Relaxed structures: Fm-3m Ag(111) on Cmcm Pd3Te2(110)

14 cells of Ag(111) on 2 of Pd3Te2(110), with [2-31] along [001]; the film is strained by +4.3% and +0.3% in the plane and −1.6% along its normal. The learned potential PET-MAD placed the film on the substrate, for up to three pairs of terminations. DFT then relaxed up to 6 Å on each side of the interface, with the rest of the substrate held and the rest of the film rigid, and the same atoms of each slab alone.

The interface (Ag70Pd48Te32), relaxed in r2SCAN+rVV10:
150
Lattice="0 7.9694 0 -13.2691 0 0 0 0 38.4" pbc="T T F"
Te -9.031 0.084 6.901
Te -2.396 0.084 6.901
Te -9.037 3.902 6.9
Te -2.403 3.902 6.9
Te -12.371 5.984 7.407
Te -5.736 5.984 7.407
Pd -11.352 0.441 8.15
Pd -4.717 0.441 8.15
Pd -11.354 3.556 8.158
Pd -4.72 3.556 8.158
Pd -9.83 5.978 8.381
Pd -3.195 5.978 8.381
Pd -9.006 1.996 8.758
Pd -2.372 1.996 8.758
Pd -7.394 4.536 9
Pd -0.759 4.536 9
Pd -7.394 7.427 9.013
Pd -0.759 7.427 9.013
Te -13.051 1.993 9.43
Te -6.416 1.993 9.43
Te -9.853 4.016 10.505
Te -3.219 4.016 10.505
Te -9.851 7.94 10.505
Te -3.216 7.94 10.505
Te -6.763 5.975 11.307
Te -0.128 5.975 11.307
Pd -12.404 0.537 11.672
Pd -5.77 0.537 11.672
Pd -12.4 3.444 11.674
Pd -5.766 3.444 11.674
Pd -10.844 5.977 12.181
Pd -4.209 5.977 12.181
Pd -10.037 1.992 12.427
Pd -3.402 1.992 12.427
Pd -8.456 4.525 12.91
Pd -1.822 4.525 12.91
Pd -8.456 7.429 12.91
Pd -1.822 7.429 12.91
Te -7.512 1.992 13.198
Te -0.878 1.992 13.198
Te -11.006 0 14.157
Te -4.371 0 14.157
Te -11.006 3.985 14.157
Te -4.371 3.985 14.157
Te -7.865 5.977 15.116
Te -1.23 5.977 15.116
Pd -6.921 0.54 15.404
Pd -0.286 0.54 15.404
Pd -6.921 3.445 15.404
Pd -0.286 3.445 15.404
Pd -11.973 5.985 15.872
Pd -5.355 5.972 15.93
Pd -11.16 2.011 16.121
Pd -4.468 1.987 16.082
Pd -9.602 4.544 16.578
Pd -2.955 4.542 16.646
Pd -9.533 7.432 16.56
Pd -2.933 7.437 16.666
Te -8.628 2.009 16.866
Te -1.948 1.991 16.892
Te -5.436 0.042 17.818
Te -5.477 3.923 17.83
Te -12.086 4.002 17.822
Te -11.96 7.954 17.803
Te -1.975 5.886 18.843
Te -8.622 5.961 18.84
Pd -1.024 0.497 18.997
Pd -6 6.004 19.586
Pd -12.004 1.976 19.759
Pd -12.761 6.252 19.795
Pd -7.513 0.245 19.878
Pd -5.401 1.925 19.862
Pd -3.812 4.362 19.916
Pd -3.712 7.441 19.945
Te -9.375 2.087 19.992
Pd -7.452 3.784 19.959
Pd -0.767 3.794 19.977
Pd -10.564 4.572 20.009
Pd -10.335 7.552 20.04
Te -2.757 1.983 20.258
Ag -13.087 0.544 21.917
Ag -5.575 7.678 22.042
Ag -7.345 1.934 22.219
Ag -12.155 3.543 22.157
Ag -6.356 4.863 22.22
Ag -0.793 5.813 22.211
Ag -8.408 6.986 22.21
Ag -9.187 4.186 22.335
Ag -3.612 5.514 22.32
Ag -11.236 6.283 22.283
Ag -2.633 0.196 22.416
Ag -10.382 1.246 22.402
Ag -4.595 2.619 22.407
Ag -1.68 3.101 22.503
Ag -0.026 2.328 24.546
Ag -6.749 6.463 24.522
Ag -1.011 7.531 24.547
Ag -11.501 0.07 24.58
Ag -8.627 0.733 24.554
Ag -5.805 1.282 24.556
Ag -2.948 1.883 24.65
Ag -10.505 3.013 24.574
Ag -7.629 3.578 24.567
Ag -4.837 4.213 24.616
Ag -2.01 4.775 24.623
Ag -12.441 5.186 24.563
Ag -9.572 5.853 24.576
Ag -3.94 7.043 24.605
Ag -7.022 0.121 26.878
Ag -4.178 0.69 26.878
Ag -1.335 1.259 26.878
Ag -11.761 1.829 26.878
Ag -8.917 2.398 26.878
Ag -6.074 2.967 26.878
Ag -3.23 3.536 26.878
Ag -0.387 4.106 26.878
Ag -10.813 4.675 26.878
Ag -7.969 5.244 26.878
Ag -5.126 5.813 26.878
Ag -2.283 6.382 26.878
Ag -12.708 6.952 26.878
Ag -9.865 7.521 26.878
Ag -2.575 0.088 29.177
Ag -13.001 0.657 29.177
Ag -10.158 1.227 29.177
Ag -7.314 1.796 29.177
Ag -4.471 2.365 29.177
Ag -1.627 2.934 29.177
Ag -12.053 3.503 29.177
Ag -9.21 4.073 29.177
Ag -6.366 4.642 29.177
Ag -3.523 5.211 29.177
Ag -0.68 5.78 29.177
Ag -11.105 6.35 29.177
Ag -8.262 6.919 29.177
Ag -5.419 7.488 29.177
Ag -11.399 0.052 31.483
Ag -8.556 0.622 31.483
Ag -5.713 1.191 31.483
Ag -2.869 1.76 31.483
Ag -0.026 2.329 31.483
Ag -10.451 2.898 31.483
Ag -7.608 3.468 31.483
Ag -4.765 4.037 31.483
Ag -1.921 4.606 31.483
Ag -12.347 5.175 31.483
Ag -9.504 5.745 31.483
Ag -6.66 6.314 31.483
Ag -3.817 6.883 31.483
Ag -0.974 7.452 31.483

The strained slab of Fm-3m Ag(111) alone (Ag70), relaxed in r2SCAN+rVV10:
70
Lattice="0 7.9694 0 -13.2691 0 0 0 0 22.4" pbc="T T F"
Ag -2.689 0.193 6.594
Ag -13.115 0.76 6.596
Ag -10.27 1.329 6.592
Ag -7.426 1.901 6.595
Ag -4.584 2.47 6.595
Ag -1.739 3.045 6.597
Ag -12.164 3.608 6.595
Ag -9.324 4.175 6.596
Ag -6.479 4.747 6.596
Ag -3.637 5.319 6.596
Ag -0.792 5.886 6.596
Ag -11.218 6.455 6.594
Ag -8.374 7.023 6.596
Ag -5.531 7.594 6.596
Ag -11.507 0.155 8.902
Ag -8.663 0.727 8.902
Ag -5.818 1.295 8.904
Ag -2.971 1.864 8.9
Ag -0.131 2.433 8.903
Ag -10.559 3 8.903
Ag -7.715 3.572 8.904
Ag -4.87 4.141 8.902
Ag -2.028 4.707 8.903
Ag -12.453 5.279 8.904
Ag -9.611 5.846 8.903
Ag -6.767 6.418 8.904
Ag -3.923 6.989 8.904
Ag -1.081 7.555 8.904
Ag -7.054 0.119 11.204
Ag -4.211 0.688 11.204
Ag -1.367 1.257 11.204
Ag -11.793 1.827 11.204
Ag -8.95 2.396 11.204
Ag -6.106 2.965 11.204
Ag -3.263 3.534 11.204
Ag -0.419 4.104 11.204
Ag -10.845 4.673 11.204
Ag -8.002 5.242 11.204
Ag -5.158 5.811 11.204
Ag -2.315 6.38 11.204
Ag -12.741 6.95 11.204
Ag -9.897 7.519 11.204
Ag -2.608 0.086 13.502
Ag -13.033 0.655 13.502
Ag -10.19 1.225 13.502
Ag -7.347 1.794 13.502
Ag -4.503 2.363 13.502
Ag -1.66 2.932 13.502
Ag -12.086 3.501 13.502
Ag -9.242 4.071 13.502
Ag -6.399 4.64 13.502
Ag -3.555 5.209 13.502
Ag -0.712 5.778 13.502
Ag -11.138 6.348 13.502
Ag -8.294 6.917 13.502
Ag -5.451 7.486 13.502
Ag -11.432 0.05 15.808
Ag -8.588 0.62 15.808
Ag -5.745 1.189 15.808
Ag -2.902 1.758 15.808
Ag -0.058 2.327 15.808
Ag -10.484 2.896 15.808
Ag -7.641 3.466 15.808
Ag -4.797 4.035 15.808
Ag -1.954 4.604 15.808
Ag -12.379 5.173 15.808
Ag -9.536 5.743 15.808
Ag -6.693 6.312 15.808
Ag -3.849 6.881 15.808
Ag -1.006 7.45 15.808

The interface (Ag70Pd48Te32), relaxed in r2SCAN+rVV10:
150
Lattice="0 7.9694 0 -13.2691 0 0 0 0 38.4" pbc="T T F"
Te -9.143 3.963 6.614
Te -2.508 3.963 6.614
Te -12.382 6.099 7.133
Te -5.747 6.099 7.133
Pd -11.45 3.646 7.899
Pd -4.815 3.646 7.899
Pd -11.452 0.475 8.015
Pd -4.817 0.475 8.015
Pd -9.878 6.048 8.122
Pd -3.243 6.048 8.122
Pd -9.136 2.029 8.442
Pd -2.501 2.029 8.442
Pd -7.466 4.633 8.686
Pd -0.832 4.633 8.686
Pd -7.444 7.473 8.8
Pd -0.809 7.473 8.8
Te -13.194 2.049 9.048
Te -6.559 2.049 9.048
Te -9.83 7.944 10.031
Te -3.196 7.944 10.031
Te -9.912 4.043 10.216
Te -3.277 4.043 10.216
Te -6.78 5.976 10.977
Te -0.146 5.976 10.977
Pd -12.423 0.562 11.287
Pd -5.788 0.562 11.287
Pd -12.437 3.447 11.31
Pd -5.802 3.447 11.31
Pd -10.887 6.01 11.843
Pd -4.253 6.01 11.843
Pd -10.037 1.992 12.055
Pd -3.402 1.992 12.055
Pd -8.456 4.525 12.538
Pd -1.822 4.525 12.538
Pd -8.456 7.429 12.538
Pd -1.822 7.429 12.538
Te -7.512 1.992 12.826
Te -0.878 1.992 12.826
Te -11.006 0 13.785
Te -4.371 0 13.785
Te -11.006 3.985 13.785
Te -4.371 3.985 13.785
Te -7.865 5.977 14.744
Te -1.23 5.977 14.744
Pd -6.921 0.54 15.032
Pd -0.286 0.54 15.032
Pd -6.921 3.445 15.032
Pd -0.286 3.445 15.032
Pd -12.003 5.91 15.583
Pd -5.353 5.857 15.613
Pd -4.58 1.998 15.807
Pd -11.246 2.092 15.845
Pd -9.587 7.439 16.105
Pd -2.931 7.413 16.248
Pd -2.945 4.546 16.328
Pd -9.6 4.559 16.262
Te -8.679 2.034 16.449
Te -2.035 2.007 16.472
Te -5.43 7.9 17.322
Te -11.988 7.952 17.274
Te -5.433 3.867 17.689
Te -12.215 4.03 17.657
Pd -8.029 0.237 18.292
Pd -1.195 0.489 18.479
Te -8.837 5.633 18.628
Te -2.419 5.977 18.613
Pd -7.778 3.042 18.729
Pd -1.41 3.392 18.681
Pd -10.333 7.655 19.767
Pd -6.529 5.118 19.987
Pd -4.335 7.193 19.994
Pd -3.865 4.282 20.059
Pd -10.912 4.963 20.125
Te -2.963 1.69 20.218
Pd -5.589 2.059 20.157
Te -9.849 2.293 20.196
Pd -12.517 2.755 20.224
Pd -0.378 5.523 20.186
Te -12.793 0.085 20.465
Te -6.9 7.725 20.554
Ag -6.877 3.342 22.33
Ag -2.152 4.967 22.341
Ag -4.957 5.617 22.395
Ag -8.755 0.955 22.55
Ag -1.163 2.182 22.465
Ag -9.702 3.876 22.544
Ag -12.533 4.387 22.511
Ag -7.868 6.022 22.542
Ag -10.643 6.64 22.46
Ag -3.023 7.758 22.531
Ag -4.065 2.883 22.596
Ag -11.604 1.582 22.683
Ag -5.733 0.638 22.782
Ag -0.291 7.069 22.792
Ag -10.363 0.339 24.846
Ag -2.804 1.524 24.806
Ag -8.45 2.658 24.81
Ag -0.908 3.804 24.793
Ag -3.717 4.421 24.837
Ag -6.565 4.932 24.795
Ag -9.41 5.499 24.843
Ag -7.52 7.773 24.848
Ag -13.248 0.962 24.872
Ag -5.628 2.205 24.926
Ag -11.312 3.237 24.886
Ag -12.212 6.024 24.905
Ag -1.881 6.606 24.902
Ag -4.676 7.178 24.867
Ag -1.549 0.343 27.156
Ag -4.392 0.912 27.156
Ag -7.235 1.482 27.156
Ag -10.079 2.051 27.156
Ag -12.922 2.62 27.156
Ag -2.496 3.189 27.156
Ag -5.34 3.759 27.156
Ag -8.183 4.328 27.156
Ag -11.026 4.897 27.156
Ag -0.601 5.466 27.156
Ag -3.444 6.036 27.156
Ag -6.287 6.605 27.156
Ag -9.131 7.174 27.156
Ag -11.974 7.743 27.156
Ag -5.995 0.31 29.454
Ag -8.838 0.88 29.454
Ag -11.682 1.449 29.454
Ag -1.256 2.018 29.454
Ag -4.099 2.587 29.454
Ag -6.943 3.157 29.454
Ag -9.786 3.726 29.454
Ag -12.629 4.295 29.454
Ag -2.204 4.864 29.454
Ag -5.047 5.433 29.454
Ag -7.89 6.003 29.454
Ag -10.734 6.572 29.454
Ag -0.308 7.141 29.454
Ag -3.152 7.71 29.454
Ag -10.44 0.275 31.761
Ag -0.014 0.844 31.761
Ag -2.858 1.413 31.761
Ag -5.701 1.982 31.761
Ag -8.544 2.552 31.761
Ag -11.388 3.121 31.761
Ag -0.962 3.69 31.761
Ag -3.805 4.259 31.761
Ag -6.649 4.828 31.761
Ag -9.492 5.398 31.761
Ag -12.335 5.967 31.761
Ag -1.91 6.536 31.761
Ag -4.753 7.105 31.761
Ag -7.597 7.675 31.761

The interface (Ag70Pd48Te32), relaxed in r2SCAN+rVV10:
150
Lattice="0 7.9694 0 -13.2691 0 0 0 0 38.4" pbc="T T F"
Te -12.409 5.971 6.625
Te -5.774 5.971 6.625
Pd -11.507 0.366 7.535
Pd -4.872 0.366 7.535
Pd -11.504 3.609 7.54
Pd -4.869 3.609 7.54
Pd -9.968 5.973 7.742
Pd -3.334 5.973 7.742
Pd -9.206 1.99 7.973
Pd -2.572 1.99 7.973
Pd -7.524 4.554 8.244
Pd -0.89 4.554 8.244
Pd -7.523 7.394 8.244
Pd -0.888 7.394 8.244
Te -13.265 1.989 8.463
Te -6.631 1.989 8.463
Te -9.849 4.018 9.515
Te -3.214 4.018 9.515
Te -9.85 7.932 9.511
Te -3.216 7.932 9.511
Te -6.775 5.975 10.431
Te -0.14 5.975 10.431
Pd -12.434 0.554 10.726
Pd -5.799 0.554 10.726
Pd -12.43 3.426 10.722
Pd -5.795 3.426 10.722
Pd -10.862 5.976 11.216
Pd -4.227 5.976 11.216
Pd -10.032 1.991 11.445
Pd -3.397 1.991 11.445
Pd -8.456 4.525 11.951
Pd -1.822 4.525 11.951
Pd -8.456 7.429 11.951
Pd -1.822 7.429 11.951
Te -7.512 1.992 12.239
Te -0.878 1.992 12.239
Te -11.006 0 13.198
Te -4.371 0 13.198
Te -11.006 3.985 13.198
Te -4.371 3.985 13.198
Te -7.865 5.977 14.157
Te -1.23 5.977 14.157
Pd -6.921 0.54 14.445
Pd -0.286 0.54 14.445
Pd -6.921 3.445 14.445
Pd -0.286 3.445 14.445
Pd -11.975 5.977 14.928
Pd -5.341 5.977 14.928
Pd -11.168 1.992 15.174
Pd -4.534 1.992 15.174
Pd -2.963 4.536 15.752
Pd -9.612 4.567 15.798
Pd -9.612 7.41 15.777
Pd -2.975 7.38 15.773
Te -2.022 1.981 15.949
Te -8.656 2.013 15.97
Te -12.122 0.014 16.815
Te -5.498 0.015 16.795
Te -12.133 3.973 16.816
Te -5.501 3.992 16.814
Te -2.375 5.957 18.045
Te -9.1 6.018 18.104
Pd -1.462 0.544 18.176
Pd -8.075 0.572 18.186
Pd -1.481 3.397 18.188
Pd -8.133 3.463 18.208
Pd -12.944 5.999 18.537
Pd -6.392 5.987 18.49
Pd -12.262 1.977 18.745
Pd -5.661 2.021 18.73
Pd -4.068 4.43 19.45
Te -3.197 1.881 19.744
Te -9.788 1.974 19.801
Pd -10.556 4.573 19.894
Pd -10.68 7.377 19.904
Pd -3.842 7.178 19.958
Te -13.147 4.004 20.303
Te -6.415 7.945 20.302
Te -13.241 0.018 20.382
Te -6.557 4.054 20.373
Ag -3.979 5.082 22.28
Ag -9.624 6.125 22.273
Ag -8.694 3.31 22.45
Ag -2.047 7.27 22.399
Ag -10.594 0.973 22.477
Ag -3 2.215 22.525
Ag -7.811 0.497 22.632
Ag -0.167 1.74 22.615
Ag -11.437 3.867 22.591
Ag -1.215 4.528 22.643
Ag -6.833 5.721 22.62
Ag -12.378 6.611 22.625
Ag -4.782 7.878 22.614
Ag -5.816 2.668 22.658
Ag -12.196 0.44 24.832
Ag -1.79 0.977 24.813
Ag -10.289 2.644 24.814
Ag -2.759 3.833 24.83
Ag -5.553 4.445 24.822
Ag -8.434 4.969 24.799
Ag -3.63 6.627 24.798
Ag -9.379 7.755 24.809
Ag -4.6 1.56 24.878
Ag -7.479 2.149 24.864
Ag -13.141 3.298 24.867
Ag -11.217 5.526 24.869
Ag -0.815 6.158 24.857
Ag -6.49 7.278 24.88
Ag -3.378 0.379 27.139
Ag -6.222 0.948 27.139
Ag -9.065 1.517 27.139
Ag -11.908 2.087 27.139
Ag -1.483 2.656 27.139
Ag -4.326 3.225 27.139
Ag -7.17 3.794 27.139
Ag -10.013 4.364 27.139
Ag -12.856 4.933 27.139
Ag -2.431 5.502 27.139
Ag -5.274 6.071 27.139
Ag -8.117 6.641 27.139
Ag -10.961 7.21 27.139
Ag -0.535 7.779 27.139
Ag -7.825 0.346 29.436
Ag -10.668 0.915 29.436
Ag -0.242 1.485 29.436
Ag -3.086 2.054 29.436
Ag -5.929 2.623 29.436
Ag -8.772 3.192 29.436
Ag -11.616 3.762 29.436
Ag -1.19 4.331 29.436
Ag -4.034 4.9 29.436
Ag -6.877 5.469 29.436
Ag -9.72 6.039 29.436
Ag -12.564 6.608 29.436
Ag -2.138 7.177 29.436
Ag -4.981 7.746 29.436
Ag -12.27 0.31 31.743
Ag -1.844 0.88 31.743
Ag -4.687 1.449 31.743
Ag -7.531 2.018 31.743
Ag -10.374 2.587 31.743
Ag -13.217 3.157 31.743
Ag -2.792 3.726 31.743
Ag -5.635 4.295 31.743
Ag -8.479 4.864 31.743
Ag -11.322 5.434 31.743
Ag -0.896 6.003 31.743
Ag -3.74 6.572 31.743
Ag -6.583 7.141 31.743
Ag -9.426 7.711 31.743
